Relaxed structures from a DFT study of gaseous AlEtCl; name: chloro(ethyl)aluminium

They can include metastable forms and fragments. An ion may have rearranged or come apart. Learned potentials proposed many of the starting structures.

The neutral form of AlEtCl (1 Al, 2 C, 1 Cl and 5 H atoms, doublet), relaxed in ωB97X-D3(BJ):
9
pbc="F F F"
Al -0.264 -0.701 1.864
C 0.167 0.079 -0.945
C -0.579 0.501 0.327
H -0.006 0.787 -1.762
H 1.244 0.021 -0.776
H -0.155 -0.907 -1.291
H -1.657 0.574 0.152
H -0.262 1.502 0.65
Cl 1.512 -1.858 1.78

The cation of AlEtCl (1 Al, 2 C, 1 Cl and 5 H atoms, charge +1, singlet), relaxed in ωB97X-D3(BJ):
9
pbc="F F F"
Al -0.233 1.56 0.823
C 0.323 -1.115 -0.138
C -0.277 0.239 -0.57
H -0.223 -1.559 0.696
H 0.26 -1.807 -0.979
H 1.375 -1.029 0.14
H 0.26 0.67 -1.422
H -1.325 0.143 -0.872
Cl -0.16 2.899 2.321

The anion of AlEtCl (1 Al, 2 C, 1 Cl and 5 H atoms, charge -1, singlet), relaxed in ωB97X-D3(BJ):
9
pbc="F F F"
Al -0.257 1.148 1.628
C 0.966 -0.278 -0.74
C -0.357 -0.091 0.01
H 1.74 -0.688 -0.078
H 1.354 0.683 -1.101
H 0.898 -0.947 -1.611
H -0.744 -1.06 0.358
H -1.129 0.308 -0.664
Cl -2.472 0.925 2.197
